Relaxed point defects in NiO2 (P-3m1)

Each is one defect in a periodic cell, named by the atoms that it adds and removes. Nearby atoms may have rearranged, and its site needn't be the most stable one. Unless it was free, the lattice is the bulk crystal's, which may come from another functional.

Co in place of one Ni atom (CoNi23O48, charge -1), relaxed in r2SCAN+rVV10:
72
Lattice="-8.3156 -4.801 0 0 -9.6021 0 -5.5438 0 8.6697" pbc="T T T"
Ni -6.933 -12.005 0
Ni -4.159 -7.2 -0.001
Ni -1.387 -7.203 0.001
O -8.319 -12.788 0.948
O -6.932 -10.394 0.949
O -4.165 -10.404 0.948
O -8.319 -8.002 0.948
O -5.542 -8.003 0.947
O -6.922 -5.606 0.945
O -4.157 -5.601 0.948
O -1.388 -5.592 0.95
O -2.779 -3.201 0.946
O -1.398 -0.805 0.944
O -2.776 -8.002 0.952
O -5.544 -3.2 0.95
O -9.702 -13.603 3.384
O -8.313 -11.2 3.387
O -5.543 -11.202 3.391
O -9.701 -8.802 3.387
O -6.928 -8.803 3.389
O -4.159 -8.803 3.39
O -8.315 -6.402 3.384
O -5.541 -6.404 3.389
O -2.772 -6.401 3.387
O -6.928 -4 3.385
O -4.157 -4.001 3.389
O -2.775 -1.601 3.388
Ni -9.701 -12.002 4.332
Ni -8.316 -9.601 4.335
Ni -5.544 -9.602 4.338
Ni -9.702 -7.201 4.332
Ni -6.93 -7.201 4.334
Ni -4.158 -7.201 4.336
Ni -8.316 -4.801 4.33
Ni -5.544 -4.801 4.333
Ni -2.772 -4.801 4.334
Ni -6.93 -2.4 4.334
Ni -4.159 -2.4 4.337
Ni -2.772 0 4.334
O -11.086 -12.802 5.28
O -9.703 -10.401 5.28
O -6.932 -10.402 5.283
O -11.088 -8.001 5.281
O -8.319 -7.999 5.279
O -5.545 -8 5.283
O -9.701 -5.6 5.278
O -6.932 -5.6 5.279
O -4.159 -5.601 5.281
O -8.318 -3.201 5.278
O -5.547 -3.202 5.281
O -4.159 -0.799 5.284
O -12.464 -13.596 7.721
O -11.084 -11.2 7.72
O -8.318 -11.201 7.715
O -12.474 -8.809 7.718
O -9.707 -8.799 7.72
O -6.941 -8.794 7.723
O -11.086 -6.401 7.717
O -8.321 -6.399 7.72
O -5.545 -6.399 7.719
O -9.698 -3.998 7.719
O -6.931 -4.008 7.719
O -5.544 -1.613 7.719
Ni -9.703 -12.001 8.668
Ni -11.09 -9.602 8.668
Ni -8.314 -9.602 8.668
Co -5.545 -9.601 8.668
Ni -12.477 -7.198 8.667
Ni -11.093 -4.8 8.668
Ni -8.317 -4.801 8.669
Ni -5.545 -4.8 8.668
Ni -6.93 -2.396 8.666

Co in place of one Ni atom (CoNi51O104, charge +1), relaxed in r2SCAN+rVV10:
156
Lattice="9.7016 7.2015 0 11.0875 -4.801 -4.3349 0 9.6021 -8.6697" pbc="T T T"
O 11.087 6.403 -12.075
O 13.859 6.401 -12.062
O 15.245 8.802 -12.057
O 16.629 11.202 -12.055
O 19.403 11.204 -12.07
O 11.088 3.198 -9.624
O 13.861 3.198 -9.622
O 6.929 5.6 -9.618
O 9.701 5.6 -9.623
O 12.474 5.6 -9.624
O 15.248 5.601 -9.621
O 5.544 8 -9.616
O 8.314 8 -9.619
O 11.087 8.002 -9.622
O 13.861 8.002 -9.62
O 16.633 8.001 -9.618
O 19.404 7.999 -9.618
O 6.93 10.401 -9.617
O 9.701 10.401 -9.619
O 12.474 10.401 -9.617
O 15.246 10.402 -9.617
O 18.017 10.4 -9.62
O 8.316 12.8 -9.614
O 11.087 12.799 -9.614
O 13.86 12.801 -9.615
O 12.474 15.2 -9.614
Ni 9.702 2.399 -8.676
Ni 12.474 2.399 -8.677
Ni 5.545 4.799 -8.669
Ni 8.315 4.799 -8.676
Ni 11.087 4.799 -8.682
Ni 13.862 4.8 -8.679
Ni 16.631 4.801 -8.67
Ni 4.16 7.198 -8.668
Ni 6.93 7.2 -8.67
Ni 9.701 7.202 -8.677
Ni 12.474 7.202 -8.679
Ni 15.247 7.201 -8.673
Ni 18.017 7.202 -8.67
Ni 2.775 9.6 -8.671
Ni 5.545 9.601 -8.67
Ni 8.315 9.601 -8.671
Ni 11.087 9.602 -8.673
Ni 13.861 9.602 -8.672
Ni 16.632 9.601 -8.671
Ni 4.16 12.003 -8.67
Ni 6.93 12 -8.669
Ni 9.702 11.996 -8.669
Ni 12.474 12 -8.668
Ni 8.314 14.399 -8.667
Ni 11.09 14.398 -8.668
O 8.318 1.602 -7.725
O 11.088 1.603 -7.727
O 13.858 1.602 -7.725
O 6.932 4.001 -7.725
O 9.704 4.002 -7.73
O 12.473 4.003 -7.732
O 15.243 4.002 -7.725
O 2.774 6.399 -7.72
O 5.545 6.401 -7.722
O 8.318 6.4 -7.728
O 11.088 6.399 -7.733
O 13.857 6.4 -7.731
O 16.631 6.402 -7.724
O 19.404 6.404 -7.721
O 1.387 8.802 -7.736
O 4.16 8.801 -7.722
O 6.931 8.801 -7.723
O 9.702 8.799 -7.726
O 12.473 8.8 -7.728
O 15.245 8.801 -7.726
O 5.544 11.201 -7.722
O 8.315 11.2 -7.722
O 11.088 11.2 -7.721
O 13.86 11.201 -7.722
O 6.927 13.601 -7.72
O 9.702 13.601 -7.724
O 11.088 -1.599 -5.282
O 13.862 -1.599 -5.282
O 6.929 0.802 -5.283
O 9.701 0.802 -5.284
O 12.474 0.802 -5.283
O 15.246 0.8 -5.28
O 5.544 3.201 -5.279
O 8.316 3.203 -5.277
O 11.087 3.203 -5.278
O 13.858 3.201 -5.281
O 16.629 3.201 -5.282
O 19.403 3.199 -5.266
O 1.386 5.599 -5.284
O 4.158 5.6 -5.281
O 6.932 5.602 -5.273
O 9.701 5.603 -5.272
O 12.471 5.602 -5.277
O 15.244 5.602 -5.283
O 18.015 5.603 -5.285
O 5.546 8 -5.28
O 8.316 8 -5.272
O 11.085 8.001 -5.274
O 13.857 8.002 -5.28
O 6.932 10.401 -5.28
O 9.701 10.4 -5.278
O 12.471 10.4 -5.279
Ni 9.699 -2.395 -4.337
Ni 12.475 -2.397 -4.336
Ni 5.543 0.001 -4.336
Ni 8.315 0.002 -4.337
Ni 11.087 0.005 -4.336
Ni 13.859 0.002 -4.335
Ni 16.63 -0.001 -4.333
Ni 4.158 2.401 -4.333
Ni 6.929 2.4 -4.333
Ni 9.702 2.4 -4.332
Ni 12.474 2.401 -4.333
Ni 15.244 2.401 -4.334
Ni 18.013 2.401 -4.333
Ni 0 4.801 -4.335
Ni 2.772 4.801 -4.335
Ni 5.543 4.801 -4.332
Ni 8.316 4.8 -4.326
Ni 11.088 4.8 -4.327
Ni 13.859 4.802 -4.334
Ni 16.628 4.804 -4.337
Ni 4.158 7.201 -4.335
Ni 6.927 7.203 -4.326
Ni 9.702 7.203 -4.323
Ni 12.474 7.203 -4.328
Ni 8.315 9.603 -4.328
Ni 11.087 9.603 -4.328
O 8.316 -3.198 -3.393
O 6.929 -0.799 -3.391
O 9.702 -0.797 -3.391
O 12.473 -0.798 -3.39
O 2.772 1.602 -3.384
O 5.543 1.6 -3.387
O 8.315 1.601 -3.388
O 11.088 1.601 -3.386
O 13.859 1.601 -3.386
O 1.385 4.003 -3.386
O 4.156 4.001 -3.386
O 6.928 4 -3.385
O 9.702 4 -3.382
O 12.475 4.002 -3.385
O 15.245 4.002 -3.389
O 5.542 6.401 -3.384
O 8.315 6.402 -3.381
O 11.089 6.402 -3.381
O 13.86 6.402 -3.387
O 6.928 8.804 -3.383
O 9.701 8.804 -3.381
O 1.387 0.799 -0.934
O 4.16 0.8 -0.947
O 5.545 3.2 -0.946
O 6.93 5.601 -0.942
O 9.701 5.597 -0.931
Co 0.001 -0.002 0

Co in place of one Ni atom (CoNi51O104, atomic moments summing to 1 μB), relaxed in r2SCAN+rVV10:
156
Lattice="9.7016 7.2015 0 11.0875 -4.801 -4.3349 0 9.6021 -8.6697" pbc="T T T"
O 11.089 6.406 -12.064
O 13.863 6.402 -12.056
O 15.246 8.802 -12.058
O 16.629 11.202 -12.057
O 19.4 11.201 -12.063
O 11.088 3.199 -9.618
O 13.861 3.199 -9.617
O 6.931 5.6 -9.616
O 9.702 5.6 -9.618
O 12.474 5.6 -9.618
O 15.246 5.601 -9.617
O 5.546 8 -9.615
O 8.317 8 -9.616
O 11.089 8.001 -9.617
O 13.86 8.001 -9.617
O 16.632 8.001 -9.616
O 19.404 8.001 -9.616
O 6.932 10.401 -9.616
O 9.703 10.401 -9.616
O 12.475 10.401 -9.616
O 15.247 10.401 -9.616
O 18.017 10.401 -9.616
O 8.317 12.8 -9.615
O 11.09 12.8 -9.615
O 13.861 12.801 -9.615
O 12.476 15.201 -9.614
Ni 9.702 2.4 -8.671
Ni 12.474 2.399 -8.67
Ni 5.545 4.8 -8.669
Ni 8.317 4.8 -8.671
Ni 11.088 4.8 -8.672
Ni 13.86 4.8 -8.671
Ni 16.631 4.801 -8.67
Ni 4.16 7.2 -8.668
Ni 6.931 7.2 -8.668
Ni 9.703 7.201 -8.67
Ni 12.474 7.201 -8.671
Ni 15.246 7.201 -8.67
Ni 18.018 7.201 -8.669
Co 0.002 9.601 -8.668
Ni 2.776 9.602 -8.669
Ni 5.546 9.601 -8.669
Ni 8.317 9.601 -8.669
Ni 11.089 9.601 -8.669
Ni 13.861 9.601 -8.67
Ni 16.632 9.601 -8.669
Ni 4.16 12.002 -8.67
Ni 6.931 12.001 -8.669
Ni 9.703 12 -8.668
Ni 12.475 12.001 -8.668
Ni 8.315 14.401 -8.667
Ni 11.09 14.4 -8.667
O 8.317 1.601 -7.723
O 11.088 1.601 -7.724
O 13.86 1.6 -7.723
O 6.931 4 -7.723
O 9.703 4.001 -7.724
O 12.474 4.001 -7.726
O 15.245 4.001 -7.723
O 2.775 6.399 -7.721
O 5.546 6.4 -7.722
O 8.317 6.4 -7.723
O 11.089 6.4 -7.725
O 13.859 6.401 -7.725
O 16.631 6.401 -7.723
O 19.404 6.401 -7.723
O 1.39 8.801 -7.728
O 4.162 8.801 -7.721
O 6.932 8.801 -7.722
O 9.703 8.801 -7.722
O 12.475 8.801 -7.723
O 15.246 8.801 -7.723
O 5.546 11.201 -7.723
O 8.317 11.201 -7.722
O 11.089 11.201 -7.721
O 13.861 11.201 -7.722
O 6.928 13.601 -7.722
O 9.702 13.6 -7.721
O 11.089 -1.599 -5.281
O 13.863 -1.599 -5.282
O 6.93 0.8 -5.281
O 9.702 0.8 -5.283
O 12.475 0.801 -5.282
O 15.247 0.8 -5.282
O 5.545 3.2 -5.281
O 8.316 3.2 -5.28
O 11.088 3.201 -5.281
O 13.86 3.201 -5.282
O 16.63 3.201 -5.283
O 19.402 3.202 -5.272
O 1.386 5.6 -5.282
O 4.159 5.6 -5.281
O 6.931 5.601 -5.28
O 9.702 5.601 -5.28
O 12.474 5.601 -5.281
O 15.246 5.601 -5.282
O 18.016 5.603 -5.283
O 5.545 8 -5.281
O 8.316 8.001 -5.279
O 11.088 8.001 -5.28
O 13.86 8.001 -5.281
O 6.931 10.401 -5.28
O 9.702 10.401 -5.281
O 12.474 10.401 -5.281
Ni 9.701 -2.397 -4.334
Ni 12.477 -2.398 -4.334
Ni 5.544 0 -4.335
Ni 8.317 0.001 -4.336
Ni 11.089 0.002 -4.335
Ni 13.861 0.001 -4.335
Ni 16.632 -0.001 -4.334
Ni 4.159 2.4 -4.335
Ni 6.93 2.4 -4.334
Ni 9.703 2.4 -4.335
Ni 12.474 2.401 -4.335
Ni 15.246 2.401 -4.335
Ni 18.015 2.401 -4.333
Ni 0.001 4.801 -4.335
Ni 2.772 4.8 -4.335
Ni 5.545 4.8 -4.334
Ni 8.316 4.8 -4.333
Ni 11.088 4.801 -4.334
Ni 13.861 4.801 -4.335
Ni 16.632 4.802 -4.335
Ni 4.159 7.201 -4.334
Ni 6.93 7.201 -4.333
Ni 9.703 7.201 -4.333
Ni 12.474 7.202 -4.334
Ni 8.317 9.602 -4.334
Ni 11.088 9.601 -4.334
O 8.315 -3.199 -3.387
O 6.93 -0.799 -3.389
O 9.702 -0.796 -3.388
O 12.475 -0.797 -3.388
O 2.773 1.601 -3.388
O 5.544 1.601 -3.388
O 8.317 1.601 -3.388
O 11.089 1.601 -3.388
O 13.86 1.602 -3.388
O 1.386 4.001 -3.388
O 4.158 4.001 -3.388
O 6.93 4.001 -3.387
O 9.702 4.001 -3.388
O 12.474 4.002 -3.388
O 15.246 4.002 -3.388
O 5.544 6.401 -3.387
O 8.316 6.402 -3.386
O 11.088 6.402 -3.386
O 13.86 6.402 -3.388
O 6.93 8.802 -3.388
O 9.702 8.802 -3.386
O 1.391 0.801 -0.939
O 4.162 0.799 -0.947
O 5.546 3.2 -0.946
O 6.93 5.6 -0.946
O 9.703 5.596 -0.938

N in place of one O atom (NNi24O47, charge +1), loosely relaxed in r2SCAN+rVV10:
72
Lattice="-8.3156 -4.801 0 0 -9.6021 0 -5.5438 0 8.6697" pbc="T T T"
Ni -5.544 -9.592 0.042
Ni -6.934 -7.202 0.043
Ni -4.168 -7.193 0.044
Ni -2.782 -4.792 0.042
Ni -4.158 -2.393 0.043
Ni -1.392 -2.402 0.043
Ni -6.918 -11.987 0.102
Ni -8.32 -9.589 0.056
Ni -2.782 -9.599 0.061
Ni -1.409 -7.186 0.1
Ni -8.322 -4.813 0.107
Ni -5.544 -4.797 0.06
N -8.324 -12.792 0.91
O -6.927 -10.377 1.007
O -4.168 -10.398 0.994
O -8.322 -7.992 0.992
O -5.551 -7.996 0.993
O -2.798 -7.994 1.013
O -6.926 -5.612 1.013
O -4.161 -5.596 0.994
O -1.4 -5.577 1.007
O -5.531 -3.193 1.012
O -2.778 -3.195 0.993
O -1.402 -0.811 1.014
O -9.683 -13.605 3.347
O -8.309 -11.223 3.343
O -6.932 -4.004 3.346
O -5.534 -11.207 3.357
O -9.698 -8.809 3.359
O -6.921 -8.807 3.357
O -4.15 -8.804 3.357
O -8.31 -6.411 3.361
O -5.539 -6.407 3.36
O -2.767 -6.405 3.36
O -4.151 -4.005 3.361
O -2.763 -1.609 3.359
Ni -9.696 -12.008 4.296
Ni -6.922 -12.009 4.295
Ni -8.309 -9.605 4.294
Ni -5.538 -9.605 4.304
Ni -2.769 -9.609 4.295
Ni -9.697 -7.208 4.309
Ni -6.924 -7.207 4.308
Ni -4.153 -7.206 4.308
Ni -8.308 -4.809 4.298
Ni -5.536 -4.807 4.299
Ni -2.766 -4.805 4.31
Ni -4.151 -2.405 4.308
O -11.079 -12.807 5.247
O -9.693 -10.411 5.246
O -6.926 -10.41 5.244
O -9.695 -5.601 5.247
O -8.31 -3.204 5.244
O -5.543 -3.202 5.247
O -4.147 -0.798 5.25
O -11.084 -8.005 5.257
O -8.31 -8.016 5.253
O -5.539 -8.006 5.255
O -6.927 -5.601 5.251
O -4.161 -5.601 5.255
O -12.485 -13.596 7.809
O -11.076 -11.19 7.761
O -8.318 -11.192 7.772
O -12.479 -8.801 7.766
O -9.699 -8.798 7.772
O -6.928 -8.796 7.808
O -11.093 -6.391 7.771
O -8.337 -6.389 7.76
O -5.548 -6.406 7.804
O -9.711 -3.998 7.769
O -6.932 -4.002 7.766
O -5.548 -1.611 7.762

N in place of one O atom (NNi24O47, atomic moments summing to 0.8 μB), loosely relaxed in r2SCAN+rVV10:
72
Lattice="-8.3156 -4.801 0 0 -9.6021 0 -5.5438 0 8.6697" pbc="T T T"
Ni -6.917 -11.999 0.029
Ni -8.318 -9.606 0.006
Ni -5.541 -9.606 0
Ni -2.776 -9.608 0.01
Ni -6.933 -7.214 0.001
Ni -4.165 -7.203 0.001
Ni -1.405 -7.199 0.028
Ni -8.319 -4.825 0.032
Ni -5.545 -4.807 0.01
Ni -2.781 -4.805 0
Ni -4.156 -2.402 0.001
Ni -1.388 -2.412 0
N -8.32 -12.806 0.872
O -8.32 -8.01 0.949
O -6.925 -10.395 0.957
O -4.16 -10.406 0.951
O -5.547 -8.008 0.953
O -2.791 -8.004 0.96
O -6.927 -5.621 0.961
O -4.163 -5.605 0.952
O -1.398 -5.594 0.957
O -5.533 -3.202 0.96
O -2.776 -3.207 0.952
O -1.396 -0.82 0.961
O -9.692 -13.606 3.371
O -8.313 -11.216 3.371
O -5.54 -11.209 3.379
O -9.7 -8.808 3.378
O -6.926 -8.807 3.377
O -4.155 -8.807 3.378
O -8.313 -6.407 3.379
O -5.541 -6.408 3.378
O -2.769 -6.407 3.379
O -6.933 -4.004 3.372
O -4.155 -4.006 3.379
O -2.768 -1.607 3.378
Ni -9.7 -12.008 4.325
Ni -8.313 -9.608 4.321
Ni -5.542 -9.607 4.325
Ni -9.7 -7.207 4.326
Ni -6.928 -7.207 4.326
Ni -4.156 -7.207 4.326
Ni -8.314 -4.806 4.326
Ni -5.542 -4.806 4.322
Ni -2.77 -4.806 4.327
Ni -6.927 -2.406 4.325
Ni -4.156 -2.406 4.326
Ni -2.77 -0.005 4.32
O -11.087 -12.808 5.27
O -9.699 -10.407 5.269
O -6.93 -10.407 5.27
O -11.087 -8.006 5.273
O -8.314 -8.011 5.27
O -5.543 -8.006 5.272
O -9.702 -5.604 5.269
O -6.929 -5.605 5.271
O -4.161 -5.604 5.271
O -8.315 -3.205 5.271
O -5.544 -3.206 5.27
O -4.154 -0.802 5.27
O -12.48 -13.608 7.748
O -11.061 -11.194 7.71
O -8.312 -11.206 7.727
O -12.474 -8.814 7.724
O -9.698 -8.805 7.726
O -6.926 -8.807 7.747
O -11.095 -6.405 7.727
O -8.347 -6.392 7.71
O -5.545 -6.414 7.745
O -9.708 -4.004 7.726
O -6.933 -4.013 7.724
O -5.545 -1.638 7.713

N in place of one O atom (NNi52O103, charge -1), loosely relaxed in r2SCAN+rVV10:
156
Lattice="9.7016 7.2015 0 11.0875 -4.801 -4.3349 0 9.6021 -8.6697" pbc="T T T"
Ni 11.087 4.813 -12.996
O 13.866 6.402 -12.058
O 15.249 8.805 -12.056
O 16.63 11.203 -12.055
O 19.4 11.196 -12.058
N 11.086 6.403 -12.037
O 11.087 3.198 -9.621
O 13.861 3.199 -9.616
O 6.926 5.601 -9.619
O 9.699 5.598 -9.625
O 12.475 5.599 -9.625
O 15.246 5.6 -9.617
O 5.541 8.001 -9.617
O 8.312 8.002 -9.621
O 11.087 8.003 -9.624
O 13.859 8.003 -9.623
O 16.631 8.001 -9.617
O 19.402 8 -9.616
O 6.928 10.401 -9.615
O 9.7 10.401 -9.618
O 12.473 10.402 -9.618
O 15.244 10.402 -9.617
O 18.015 10.4 -9.619
O 8.314 12.794 -9.613
O 11.09 12.794 -9.614
O 13.857 12.802 -9.615
O 12.471 15.201 -9.617
Ni 9.701 2.401 -8.673
Ni 12.473 2.401 -8.671
Ni 5.541 4.802 -8.67
Ni 8.312 4.801 -8.674
Ni 11.087 4.801 -8.679
Ni 13.858 4.802 -8.673
Ni 16.631 4.802 -8.668
Ni 4.153 7.204 -8.669
Ni 6.927 7.202 -8.672
Ni 9.7 7.201 -8.68
Ni 12.473 7.202 -8.68
Ni 15.243 7.202 -8.674
Ni 18.016 7.202 -8.668
Ni 2.77 9.604 -8.667
Ni 5.54 9.604 -8.67
Ni 8.313 9.602 -8.672
Ni 11.086 9.604 -8.673
Ni 13.858 9.603 -8.673
Ni 16.63 9.603 -8.671
Ni 4.154 12.009 -8.674
Ni 6.929 12.003 -8.665
Ni 9.7 12.002 -8.669
Ni 12.472 12.003 -8.667
Ni 8.322 14.403 -8.674
Ni 11.079 14.403 -8.674
O 8.315 1.602 -7.724
O 11.086 1.602 -7.725
O 13.859 1.601 -7.724
O 6.927 4 -7.723
O 9.702 4.003 -7.729
O 12.471 4.003 -7.728
O 15.245 4.002 -7.723
O 2.774 6.401 -7.719
O 5.543 6.402 -7.723
O 8.317 6.402 -7.729
O 11.087 6.401 -7.734
O 13.856 6.403 -7.728
O 16.627 6.404 -7.725
O 19.403 6.403 -7.722
O 1.388 8.796 -7.724
O 4.159 8.801 -7.721
O 6.929 8.8 -7.724
O 9.701 8.798 -7.728
O 12.472 8.8 -7.729
O 15.243 8.802 -7.726
O 5.544 11.199 -7.719
O 8.317 11.198 -7.72
O 11.087 11.201 -7.72
O 13.86 11.2 -7.722
O 6.928 13.602 -7.719
O 9.701 13.597 -7.72
O 11.087 -1.609 -5.271
O 13.91 -1.571 -5.305
O 6.923 0.806 -5.281
O 9.698 0.798 -5.285
O 12.475 0.799 -5.284
O 15.251 0.808 -5.281
O 5.542 3.201 -5.281
O 8.314 3.2 -5.282
O 11.087 3.2 -5.284
O 13.859 3.201 -5.28
O 16.63 3.204 -5.28
O 19.409 3.204 -5.27
O 1.386 5.6 -5.28
O 4.158 5.601 -5.281
O 6.931 5.602 -5.282
O 9.701 5.602 -5.281
O 12.47 5.601 -5.281
O 15.236 5.603 -5.28
O 17.966 5.629 -5.305
O 5.544 8.002 -5.28
O 8.316 8.002 -5.28
O 11.086 8.002 -5.28
O 13.856 8.003 -5.281
O 6.93 10.402 -5.279
O 9.701 10.401 -5.279
O 12.472 10.402 -5.28
Ni 9.711 -2.407 -4.325
Ni 12.462 -2.407 -4.326
Ni 8.312 -0.007 -4.34
Ni 11.087 -0.002 -4.335
Ni 13.864 -0.004 -4.34
Ni 16.634 0.002 -4.335
Ni 4.157 2.401 -4.333
Ni 6.929 2.399 -4.333
Ni 9.701 2.396 -4.337
Ni 12.473 2.396 -4.335
Ni 15.247 2.402 -4.332
Ni 18.018 2.402 -4.331
Ni 0 4.801 -4.334
Ni 2.773 4.8 -4.334
Ni 5.545 4.801 -4.336
Ni 8.317 4.799 -4.334
Ni 11.086 4.798 -4.334
Ni 13.858 4.8 -4.333
Ni 16.634 4.807 -4.337
Ni 4.159 7.202 -4.334
Ni 6.931 7.201 -4.333
Ni 9.701 7.201 -4.332
Ni 12.472 7.201 -4.333
Ni 15.244 7.201 -4.335
Ni 8.316 9.602 -4.332
Ni 11.087 9.601 -4.332
O 8.307 -3.199 -3.386
O 6.923 -0.795 -3.386
O 9.696 -0.793 -3.389
O 12.476 -0.793 -3.39
O 2.771 1.601 -3.387
O 5.542 1.602 -3.387
O 8.315 1.604 -3.388
O 11.086 1.602 -3.389
O 13.857 1.604 -3.386
O 1.385 4.002 -3.388
O 4.16 4.003 -3.389
O 6.93 4.003 -3.388
O 9.7 3.997 -3.39
O 12.47 4 -3.388
O 15.241 4.002 -3.384
O 5.545 6.402 -3.388
O 8.315 6.401 -3.387
O 11.086 6.401 -3.387
O 13.856 6.403 -3.387
O 6.93 8.802 -3.387
O 9.701 8.802 -3.386
O 9.702 5.541 -0.97
O 1.379 0.803 -0.937
O 4.158 0.802 -0.947
O 5.553 3.201 -0.944
O 6.933 5.601 -0.947

Ti in place of one Ni atom (Ni23O48Ti, charge +2), loosely relaxed in r2SCAN+rVV10:
72
Lattice="-8.3156 -4.801 0 0 -9.6021 0 -5.5438 0 8.6697" pbc="T T T"
Ni -2.761 -9.534 0.015
Ni -1.443 -7.253 0.017
Ni -8.28 -9.689 0.058
Ni -5.503 -9.617 0.065
Ni -2.741 -4.833 0.065
Ni -4.068 -2.394 0.059
O -6.97 -5.581 0.698
O -8.27 -8.04 0.94
O -5.547 -7.982 0.941
O -2.849 -7.961 0.945
O -4.181 -5.614 0.942
O -5.49 -3.225 0.943
O -8.693 -13.341 0.997
O -6.899 -10.473 1.01
O -4.08 -10.383 1.017
O -1.115 -9.819 0.995
O -1.368 -5.685 1.017
O -2.698 -3.196 1.01
O -9.732 -13.586 3.434
O -8.331 -11.188 3.404
O -5.559 -11.191 3.392
O -9.718 -8.784 3.406
O -6.957 -8.782 3.391
O -4.165 -8.784 3.401
O -8.338 -6.379 3.406
O -5.564 -6.394 3.394
O -2.79 -6.385 3.403
O -6.958 -3.981 3.395
O -4.17 -3.976 3.394
O -2.791 -1.571 3.416
Ni -6.947 -11.988 4.347
Ni -5.565 -9.583 4.322
Ni -6.953 -7.183 4.347
Ni -4.175 -7.182 4.347
Ni -5.564 -4.787 4.332
Ni -2.791 -4.783 4.35
Ni -11.11 -14.379 4.376
Ni -9.718 -11.979 4.359
Ni -8.336 -9.582 4.351
Ni -9.724 -7.18 4.354
Ni -8.335 -4.781 4.361
Ni -4.18 -2.384 4.352
O -11.102 -12.767 5.302
O -9.724 -10.38 5.304
O -6.935 -10.376 5.296
O -11.112 -7.985 5.299
O -8.343 -7.979 5.291
O -5.566 -7.997 5.294
O -9.719 -5.583 5.315
O -6.941 -5.579 5.294
O -4.182 -5.582 5.289
O -8.327 -3.177 5.306
O -5.563 -3.199 5.28
O -4.207 -0.773 5.316
O -12.259 -13.462 7.558
O -7.088 -8.716 7.553
O -11.063 -6.417 7.646
O -5.562 -1.861 7.555
O -9.724 -8.838 7.728
O -8.296 -6.37 7.729
O -11 -11.193 7.772
O -8.227 -11.186 7.811
O -12.44 -8.913 7.751
O -5.516 -6.495 7.812
O -6.897 -4.089 7.771
O -9.591 -3.979 7.752
Ti -5.459 -9.657 7.929
Ni -12.449 -7.261 8.6
Ni -9.724 -7.192 8.638
Ni -11.026 -4.797 8.602
Ni -12.355 -11.995 8.661
Ni -6.88 -2.51 8.658

Ti in place of one Ni atom (Ni23O48Ti, charge +1, atomic moments summing to 0.9 μB), loosely relaxed in r2SCAN+rVV10:
72
Lattice="-8.3156 -4.801 0 0 -9.6021 0 -5.5438 0 8.6697" pbc="T T T"
Ni -6.826 -11.997 0.008
Ni -2.768 -9.534 0.016
Ni -1.447 -7.249 0.016
Ni -1.34 -2.498 0.008
Ni -8.286 -9.685 0.054
Ni -5.507 -9.619 0.065
Ni -2.741 -4.83 0.065
Ni -4.074 -2.391 0.061
O -6.964 -5.585 0.722
O -8.265 -8.049 0.95
O -5.483 -3.222 0.949
O -8.682 -13.333 0.978
O -6.895 -10.456 1.012
O -4.082 -10.381 1.021
O -1.128 -9.841 0.988
O -5.549 -7.976 0.951
O -2.852 -7.96 0.953
O -1.369 -5.685 1.018
O -4.184 -5.612 0.951
O -2.702 -3.209 1.017
O -9.731 -13.585 3.428
O -8.33 -11.191 3.399
O -5.557 -11.194 3.388
O -9.718 -8.786 3.399
O -6.951 -8.783 3.381
O -4.163 -8.783 3.397
O -8.336 -6.379 3.398
O -5.562 -6.392 3.392
O -2.788 -6.385 3.403
O -6.955 -3.983 3.393
O -4.169 -3.981 3.393
O -2.79 -1.571 3.409
Ni -6.944 -11.989 4.342
Ni -8.332 -9.582 4.34
Ni -5.564 -9.584 4.316
Ni -9.722 -7.18 4.346
Ni -6.952 -7.186 4.339
Ni -4.173 -7.183 4.345
Ni -5.561 -4.787 4.332
Ni -2.79 -4.782 4.348
Ni -4.178 -2.387 4.345
Ni -11.107 -14.379 4.368
Ni -9.717 -11.981 4.356
Ni -8.335 -4.782 4.355
O -11.102 -12.771 5.3
O -9.716 -10.377 5.294
O -6.935 -10.378 5.288
O -11.108 -7.984 5.294
O -8.342 -7.981 5.281
O -5.565 -7.998 5.288
O -9.718 -5.585 5.307
O -6.942 -5.584 5.287
O -4.18 -5.584 5.289
O -8.326 -3.178 5.301
O -5.561 -3.197 5.279
O -4.202 -0.776 5.304
O -7.098 -8.713 7.55
O -12.271 -13.475 7.571
O -5.56 -1.846 7.572
O -9.726 -8.828 7.733
O -11.068 -6.416 7.655
O -8.305 -6.371 7.732
O -10.96 -11.168 7.759
O -8.226 -11.179 7.819
O -12.442 -8.909 7.751
O -5.523 -6.505 7.817
O -6.896 -4.121 7.762
O -9.596 -3.977 7.755
Ti -5.471 -9.646 7.958
Ni -12.451 -7.259 8.612
Ni -9.726 -7.19 8.648
Ni -11.03 -4.796 8.613
